Relaxed crystal structures

LaO(O2) (Cmcm), relaxed in HSE06:
{"group": "Cmcm", "cell": {"a": 4.097, "b": 13.033, "c": 4.042}, "sites": [["La", "4c", 0, 0.1554, 0.25], ["O", "4c", 0, 0.7413, 0.25], ["O", "8g", 0.1586, 0.4431, 0.25]]}

La2O2(O2) (C2/m), relaxed in HSE06:
{"group": "C2/m", "cell": {"a": 6.8, "b": 4.104, "c": 6.688, "beta": 98.06}, "sites": [["La", "4i", 0.2014, 0, 0.2304], ["O", "4i", 0.1525, 0, 0.8621], ["O", "4i", 0.4278, 0, 0.571]]}
